Relaxed structures from a DFT study of the gas-phase oxidative addition Ir(MeCp) + NH3 → IrH(MeCp)(NH2)

They can include metastable forms and fragments. Learned potentials proposed many of the starting structures.

A free molecule (6 C, 10 H, 1 Ir and 1 N atoms, singlet), relaxed in ωB97X-D3(BJ):
18
pbc="F F F"
Ir 0.904 -0.52 0.281
C -1.647 1.357 1.002
H -2.62 1.707 0.619
H -1.811 0.873 1.976
H -1.001 2.233 1.158
C -1.02 0.397 0.036
C -0.256 0.763 -1.149
H 0.013 1.779 -1.437
C 0.12 -0.423 -1.804
H 0.744 -0.5 -2.694
C -0.426 -1.547 -1.062
H -0.326 -2.597 -1.332
C -1.194 -1.024 0.019
H -1.743 -1.604 0.76
H 1.143 -1.388 1.608
N 2.684 0.052 0.604
H 3.198 0.709 0.033
H 3.239 -0.267 1.383

The reactants' complex (6 C, 10 H, 1 Ir and 1 N atoms, triplet), relaxed in ωB97X-D3(BJ):
18
pbc="F F F"
Ir 0.593 0.554 -0.608
C -1.54 -1.96 -0.581
H -0.755 -2.729 -0.631
H -2.401 -2.383 -0.036
H -1.864 -1.737 -1.608
C -1.033 -0.721 0.099
C -0.09 -0.67 1.181
H 0.432 -1.528 1.606
C 0.014 0.687 1.623
H 0.656 1.05 2.426
C -0.864 1.487 0.835
H -1.031 2.557 0.946
C -1.51 0.622 -0.118
H -2.289 0.91 -0.823
N 2.659 0.916 -1.023
H 3.226 0.799 -0.19
H 3.009 0.281 -1.734
H 2.789 1.864 -1.362
